Relaxed crystal structures

LuTa7O19 (P-6c2), relaxed in HSE06:
{"group": "P-6c2", "cell": {"a": 6.194, "c": 19.87}, "sites": [["Lu", "2a", 0, 0, 0], ["Ta", "2c", "1/3", "2/3", 0], ["Ta", "12l", 0.0269, 0.3333, 0.1556], ["O", "4g", 0, 0, 0.1319], ["O", "4h", "1/3", "2/3", 0.1651], ["O", "6k", 0.0448, 0.2931, 0.25], ["O", "12l", 0.097, 0.3747, 0.0555], ["O", "12l", 0.4202, 0.0867, 0.653]]}

RbLu(NO3)4 (P-421c), relaxed in HSE06:
{"group": "P-42_1c", "cell": {"a": 7.874, "c": 9.661}, "sites": [["Lu", "2a", 0, 0, 0], ["Rb", "2b", 0, 0, 0.5], ["N", "8e", 0.2776, 0.1401, 0.1313], ["O", "8e", 0.1734, 0.0437, 0.1922], ["O", "8e", 0.2388, 0.1767, 0.0072], ["O", "8e", 0.4038, 0.1932, 0.1852]]}

LiLu(NO3)4 (I-4), relaxed in HSE06:
{"group": "I-4", "cell": {"a": 9.699, "c": 10.935}, "sites": [["Lu", "2a", 0, 0, 0], ["Li", "2d", 0, 0.5, 0.75], ["N", "8g", 0.255, 0.0573, 0.0931], ["O", "8g", 0.1554, 0.0252, 0.1609], ["O", "8g", 0.2288, 0.0679, -0.0193], ["O", "8g", 0.3696, 0.0776, 0.1325]]}

LiLu(NO3)4 (P1), relaxed in HSE06:
{"group": "P1", "cell": {"a": 7.71, "b": 7.792, "c": 8.121, "alpha": 69.97, "beta": 82.92, "gamma": 60.6}, "sites": [["Li", "1a", 0.0058, 0.0024, -0.0089], ["Lu", "1a", 0.2742, 0.5609, 0.7268], ["N", "1a", 0.1914, 0.7392, 0.3731], ["N", "1a", 0.3586, 0.8131, 0.8334], ["N", "1a", 0.5857, 0.2088, 0.9334], ["N", "1a", 1.0255, 0.3965, 0.8491], ["O", "1a", 0.0724, 0.8211, 0.4785], ["O", "1a", 0.1445, 0.3452, 0.7321], ["O", "1a", 0.1576, 0.8121, 0.2165], ["O", "1a", 0.1853, 0.8233, 0.8483], ["O", "1a", 0.35, 0.5747, 0.4412], ["O", "1a", 0.4257, 0.3107, 0.997], ["O", "1a", 0.4002, 0.9054, 0.8969], ["O", "1a", 0.4757, 0.6969, 0.7485], ["O", "1a", 0.5891, 0.2703, 0.7688], ["O", "1a", 0.7281, 0.061, 0.0258], ["O", "1a", 0.9418, 0.2984, 0.9289], ["O", "1a", 1.0013, 0.5537, 0.8801]]}

NaLiLu2(NO3)8 (P1), relaxed in HSE06:
{"group": "P1", "cell": {"a": 8.139, "b": 14.766, "c": 7.632, "alpha": 56.64, "beta": 68.35, "gamma": 56.22}, "sites": [["Li", "1a", -0.0214, 0.0436, 1.1061], ["Na", "1a", -0.1264, 0.4919, 0.9993], ["Lu", "1a", 0.3198, 0.3569, 0.6066], ["Lu", "1a", 0.1298, 0.7167, 0.9249], ["N", "1a", 0.1966, 0.3507, 0.3255], ["N", "1a", -0.0494, 0.9065, 0.5648], ["N", "1a", 0.3136, 0.514, 0.7162], ["N", "1a", 0.1924, 0.8776, 0.9395], ["N", "1a", 0.6357, 0.1749, 0.8428], ["N", "1a", 0.4706, 0.5218, 1.1645], ["N", "1a", 0.0831, 0.2437, 0.8995], ["N", "1a", -0.1953, 0.6722, 1.1397], ["O", "1a", 0.0745, 0.4105, 0.4286], ["O", "1a", -0.1287, 0.9023, 0.7431], ["O", "1a", 0.2342, 0.1925, 0.8021], ["O", "1a", 0.1088, 0.8134, 0.5635], ["O", "1a", 0.1441, 0.3473, 0.2015], ["O", "1a", -0.1206, 0.9949, 0.4045], ["O", "1a", 0.1555, 0.5187, 0.7141], ["O", "1a", 0.1142, 0.8122, 1.0927], ["O", "1a", 0.3753, 0.2961, 0.3589], ["O", "1a", 0.6615, 0.6557, 0.2259], ["O", "1a", 0.4736, 0.2305, 0.926], ["O", "1a", 0.2974, 0.5333, 1.2505], ["O", "1a", 0.3191, 0.5621, 0.802], ["O", "1a", 0.2048, 0.9527, 0.9493], ["O", "1a", 0.4661, 0.4562, 0.6309], ["O", "1a", 0.2535, 0.8606, 0.7791], ["O", "1a", 0.6395, 0.2058, 0.6518], ["O", "1a", 0.4799, 0.605, 0.9873], ["O", "1a", 0.7811, 0.0958, -0.0615], ["O", "1a", 0.6157, 0.4336, 0.2529], ["O", "1a", 0.9762, 0.1978, 1.027], ["O", "1a", 0.9117, 0.643, 0.9894], ["O", "1a", 0.0455, 0.3487, 0.8574], ["O", "1a", -0.1351, 0.7177, 1.1859]]}

LiLu(NO3)3Cl (P1), relaxed in HSE06:
{"group": "P1", "cell": {"a": 6.165, "b": 7.449, "c": 6.157, "alpha": 67.46, "beta": 90.88, "gamma": 72.95}, "sites": [["Li", "1a", 0.0058, 0.0024, 0.9911], ["Lu", "1a", 0.1726, 0.5589, 0.7219], ["Cl", "1a", 0.2691, 0.8378, 0.7899], ["N", "1a", -0.1912, 0.7602, 0.3568], ["N", "1a", 0.5623, 0.2657, 0.7278], ["N", "1a", 0.0092, 0.3287, 1.1128], ["O", "1a", -0.1961, 0.6282, 0.5583], ["O", "1a", 0.0834, 0.257, 0.9591], ["O", "1a", 0.0037, 0.789, 0.3287], ["O", "1a", 0.3965, 0.3482, 0.5612], ["O", "1a", 0.5407, 0.334, 0.8874], ["O", "1a", 0.7307, 0.1305, 0.7338], ["O", "1a", 0.648, -0.1483, 0.2045], ["O", "1a", 0.9335, 0.2368, 1.2798], ["O", "1a", 0.0244, 0.5044, 1.0696]]}

LuMg(NO3)5 (P1), relaxed in HSE06:
{"group": "P1", "cell": {"a": 8.287, "b": 7.092, "c": 8.587, "alpha": 114.65, "beta": 54.03, "gamma": 90.06}, "sites": [["Lu", "1a", -0.012, -0.0488, 0.0112], ["Mg", "1a", 0.6398, 0.3488, 0.7866], ["N", "1a", 0.3345, 0.7511, 0.9438], ["N", "1a", 0.7139, 0.2179, 1.0357], ["N", "1a", 0.2222, 0.2279, 0.9472], ["N", "1a", 0.9404, 0.5914, 0.7521], ["N", "1a", 0.7971, -0.0237, 0.4328], ["O", "1a", 0.22, 0.9442, 0.0976], ["O", "1a", 0.6514, 0.2043, 0.2004], ["O", "1a", 0.2876, 0.6494, 0.8263], ["O", "1a", 0.9, 0.1043, 0.8587], ["O", "1a", 0.4902, 0.667, 0.9093], ["O", "1a", 0.5976, 0.3391, 1.0459], ["O", "1a", 0.0339, 0.2956, 0.1187], ["O", "1a", 0.8058, 0.7085, -0.0379], ["O", "1a", 0.2927, 0.0378, 0.7872], ["O", "1a", 1.0965, 0.6454, 0.6541], ["O", "1a", 0.3321, 0.3446, 0.9393], ["O", "1a", 0.916, 0.4275, 0.6497], ["O", "1a", 0.8737, -0.1974, 0.2594], ["O", "1a", 0.7491, -0.0096, 0.603], ["O", "1a", 0.7683, 0.1541, 0.4357]]}

NaLiLu2(NO3)8 (P1), relaxed in HSEsol:
{"group": "P1", "cell": {"a": 8.04, "b": 14.586, "c": 7.537, "alpha": 56.54, "beta": 67.97, "gamma": 56.21}, "sites": [["Li", "1a", -0.0209, 0.0416, 1.1037], ["Na", "1a", -0.1279, 0.4932, 0.9953], ["Lu", "1a", 0.3225, 0.3584, 0.6022], ["Lu", "1a", 0.1297, 0.7156, 0.9257], ["N", "1a", 0.1995, 0.3548, 0.3162], ["N", "1a", -0.0516, 0.9048, 0.5661], ["N", "1a", 0.3161, 0.5122, 0.7211], ["N", "1a", 0.1926, 0.8802, 0.929], ["N", "1a", 0.6351, 0.1729, 0.8423], ["N", "1a", 0.469, 0.5236, 1.1668], ["N", "1a", 0.0841, 0.244, 0.893], ["N", "1a", -0.1974, 0.6709, 1.1444], ["O", "1a", 0.0751, 0.4122, 0.4248], ["O", "1a", -0.1301, 0.9013, 0.7464], ["O", "1a", 0.2368, 0.1937, 0.7922], ["O", "1a", 0.1058, 0.81, 0.5642], ["O", "1a", 0.1477, 0.3524, 0.1891], ["O", "1a", -0.1225, 0.994, 0.4045], ["O", "1a", 0.1563, 0.5195, 0.7142], ["O", "1a", 0.1139, 0.8149, 1.0875], ["O", "1a", 0.38, 0.3014, 0.3472], ["O", "1a", 0.6583, 0.6536, 0.2334], ["O", "1a", 0.4707, 0.2292, 0.9258], ["O", "1a", 0.2926, 0.537, 1.2527], ["O", "1a", 0.3215, 0.559, 0.8113], ["O", "1a", 0.206, 0.9573, 0.9335], ["O", "1a", 0.4709, 0.4533, 0.636], ["O", "1a", 0.2531, 0.8611, 0.769], ["O", "1a", 0.642, 0.2049, 0.6484], ["O", "1a", 0.4821, 0.6062, 0.9876], ["O", "1a", 0.7798, 0.0919, -0.0593], ["O", "1a", 0.6129, 0.4335, 0.2584], ["O", "1a", 0.9761, 0.1971, 1.021], ["O", "1a", 0.9093, 0.6428, 0.9905], ["O", "1a", 0.0463, 0.3493, 0.8537], ["O", "1a", -0.1357, 0.7163, 1.1908]]}

LiLu(NO3)4 (P1), relaxed in HSE06:
{"group": "P1", "cell": {"a": 7.849, "b": 14.585, "c": 7.576, "alpha": 56.04, "beta": 64.9, "gamma": 56.81}, "sites": [["Li", "1a", -0.037, 0.0452, 1.1117], ["Li", "1a", -0.0733, 0.4774, 1.0208], ["Lu", "1a", 0.323, 0.3579, 0.6041], ["Lu", "1a", 0.1366, 0.7121, 0.9276], ["N", "1a", 0.196, 0.3516, 0.3262], ["N", "1a", -0.0566, 0.8952, 0.579], ["N", "1a", 0.3341, 0.5099, 0.7154], ["N", "1a", 0.1929, 0.8808, 0.9336], ["N", "1a", 0.6428, 0.1759, 0.8262], ["N", "1a", 0.5011, 0.5325, 1.1327], ["N", "1a", 0.056, 0.25, 0.9198], ["N", "1a", -0.2071, 0.6597, 1.1675], ["O", "1a", 0.0707, 0.4129, 0.4327], ["O", "1a", -0.1396, 0.8886, 0.7661], ["O", "1a", 0.2104, 0.1986, 0.8113], ["O", "1a", 0.1126, 0.8075, 0.5644], ["O", "1a", 0.1421, 0.3504, 0.1996], ["O", "1a", -0.1347, 0.9811, 0.423], ["O", "1a", 0.1651, 0.516, 0.7226], ["O", "1a", 0.1125, 0.8108, 1.0964], ["O", "1a", 0.3788, 0.293, 0.3566], ["O", "1a", 0.6333, 0.6501, 0.2566], ["O", "1a", 0.4742, 0.2296, 0.9209], ["O", "1a", 0.3275, 0.5278, 1.2432], ["O", "1a", 0.3442, 0.5572, 0.8007], ["O", "1a", 0.2086, 0.9559, 0.9431], ["O", "1a", 0.4906, 0.4518, 0.6221], ["O", "1a", 0.2524, 0.8679, 0.7645], ["O", "1a", 0.6506, 0.2084, 0.6309], ["O", "1a", 0.4952, 0.6213, 0.9556], ["O", "1a", 0.7911, 0.0973, -0.0853], ["O", "1a", 0.6601, 0.4526, 0.2008], ["O", "1a", 0.9381, 0.2045, 1.0575], ["O", "1a", 0.9111, 0.625, 1.0164], ["O", "1a", 0.0291, 0.354, 0.8758], ["O", "1a", -0.1389, 0.7046, 1.2094]]}

CaLu2(NO3)8 (I-4), relaxed in HSE06:
{"group": "I-4", "cell": {"a": 9.923, "c": 13.936}, "sites": [["Ca", "2a", 0, 0, 0], ["Lu", "2c", 0, 0.5, 0.25], ["Lu", "2d", 0, 0.5, 0.75], ["N", "8g", 0.0397, 0.2484, 0.1761], ["N", "8g", 0.2991, -0.0608, 0.1223], ["O", "8g", 0.023, 0.3497, 0.1232], ["O", "8g", 0.0368, 0.2694, 0.265], ["O", "8g", 0.058, 0.1365, 0.144], ["O", "8g", 0.357, 0.0511, 0.1195], ["O", "8g", 0.3415, -0.143, 0.1844], ["O", "8g", 0.2072, -0.0902, 0.0692]]}

Lu2Cd(NO3)8 (I-4), relaxed in HSE06:
{"group": "I-4", "cell": {"a": 9.788, "c": 13.534}, "sites": [["Cd", "2a", 0, 0, 0], ["Lu", "2c", 0, 0.5, 0.25], ["Lu", "2d", 0, 0.5, 0.75], ["N", "8g", 0.0426, 0.2434, 0.1778], ["N", "8g", 0.296, -0.0714, 0.121], ["O", "8g", 0.0267, 0.3441, 0.1214], ["O", "8g", 0.0359, 0.2672, 0.2688], ["O", "8g", 0.0639, 0.1288, 0.1474], ["O", "8g", 0.3514, 0.0432, 0.1147], ["O", "8g", 0.344, -0.1514, 0.1855], ["O", "8g", 0.2012, -0.1069, 0.0694]]}

NaLiLu2(NO3)8 (P1), relaxed in HSE06:
{"group": "P1", "cell": {"a": 7.869, "b": 7.813, "c": 7.502, "alpha": 88.71, "beta": 90.88, "gamma": 88.69}, "sites": [["Lu", "1a", -0.0035, 0.018, -0.0541], ["Lu", "1a", 0.5082, 0.5025, 1.0143], ["Na", "1a", 0.4924, -0.0232, 0.5373], ["Li", "1a", -0.0035, 0.5345, 0.4801], ["N", "1a", 0.3946, 0.323, 0.3102], ["N", "1a", 0.1514, 0.648, 0.8125], ["N", "1a", 0.6772, 0.8464, 0.1659], ["N", "1a", 0.816, 0.1472, 0.6474], ["N", "1a", 0.6815, 0.5906, 0.7018], ["N", "1a", 0.8619, 0.347, 0.1852], ["N", "1a", 0.3016, 0.191, 0.8687], ["N", "1a", 0.1409, 0.8387, 0.3191], ["O", "1a", 0.3494, 0.2477, 0.4421], ["O", "1a", 0.2519, 0.6427, 0.9429], ["O", "1a", 0.7828, 0.8439, 0.0433], ["O", "1a", 0.729, 0.2115, 0.53], ["O", "1a", 0.4797, 0.2508, 0.1911], ["O", "1a", 0.0436, 0.7682, 0.8017], ["O", "1a", 0.5485, 0.7554, 0.1492], ["O", "1a", 0.9629, 0.1953, 0.685], ["O", "1a", 0.3611, 0.4799, 0.2818], ["O", "1a", 0.1548, 0.5393, 0.6994], ["O", "1a", 0.6956, 0.9328, 0.2958], ["O", "1a", 0.7626, 0.0249, 0.7437], ["O", "1a", 0.7588, 0.6226, 0.5678], ["O", "1a", 0.8391, 0.2311, 0.0747], ["O", "1a", 0.1902, 0.2495, 0.9673], ["O", "1a", 0.2418, 0.8488, 0.4425], ["O", "1a", 0.5435, 0.6657, 0.7369], ["O", "1a", 0.984, 0.3439, 0.286], ["O", "1a", 0.4286, 0.2738, 0.8327], ["O", "1a", 0.0354, 0.7255, 0.3123], ["O", "1a", 0.7338, 0.48, 0.8154], ["O", "1a", 0.7543, 0.4664, 0.1898], ["O", "1a", 0.2813, 0.0463, 0.8077], ["O", "1a", 0.1443, 0.9496, 0.1925]]}

NaLiLu2(NO3)8 (P1), relaxed in HSE06:
{"group": "P1", "cell": {"a": 7.833, "b": 14.46, "c": 7.717, "alpha": 58.01, "beta": 63.89, "gamma": 56.64}, "sites": [["Na", "1a", -0.0265, 0.0205, 1.1174], ["Li", "1a", -0.0715, 0.4722, 1.0302], ["Lu", "1a", 0.3193, 0.3599, 0.5934], ["Lu", "1a", 0.1423, 0.7063, 0.9289], ["N", "1a", 0.1929, 0.3514, 0.3234], ["N", "1a", -0.0745, 0.8768, 0.6156], ["N", "1a", 0.3433, 0.5059, 0.7155], ["N", "1a", 0.2312, 0.8834, 0.8637], ["N", "1a", 0.6481, 0.1798, 0.7834], ["N", "1a", 0.498, 0.5314, 1.1406], ["N", "1a", 0.0477, 0.2573, 0.9129], ["N", "1a", -0.2048, 0.659, 1.1842], ["O", "1a", 0.0648, 0.4133, 0.4326], ["O", "1a", -0.1411, 0.8788, 0.7949], ["O", "1a", 0.1967, 0.2055, 0.7965], ["O", "1a", 0.0884, 0.7852, 0.5949], ["O", "1a", 0.1415, 0.3493, 0.1989], ["O", "1a", -0.1595, 0.9576, 0.4724], ["O", "1a", 0.1698, 0.5146, 0.7287], ["O", "1a", 0.1293, 0.8328, 1.0377], ["O", "1a", 0.377, 0.2928, 0.3487], ["O", "1a", 0.6325, 0.6519, 0.2787], ["O", "1a", 0.4779, 0.2316, 0.8872], ["O", "1a", 0.3217, 0.5281, 1.2494], ["O", "1a", 0.3593, 0.55, 0.8039], ["O", "1a", 0.2685, 0.9597, 0.842], ["O", "1a", 0.4983, 0.4491, 0.6135], ["O", "1a", 0.2853, 0.849, 0.7219], ["O", "1a", 0.6512, 0.2132, 0.5947], ["O", "1a", 0.4963, 0.6161, 0.9695], ["O", "1a", 0.8003, 0.1032, -0.1425], ["O", "1a", 0.6569, 0.4538, 0.204], ["O", "1a", 0.9324, 0.2135, 1.0567], ["O", "1a", 0.9116, 0.6197, 1.0362], ["O", "1a", 0.0255, 0.361, 0.8687], ["O", "1a", -0.1317, 0.7059, 1.2163]]}
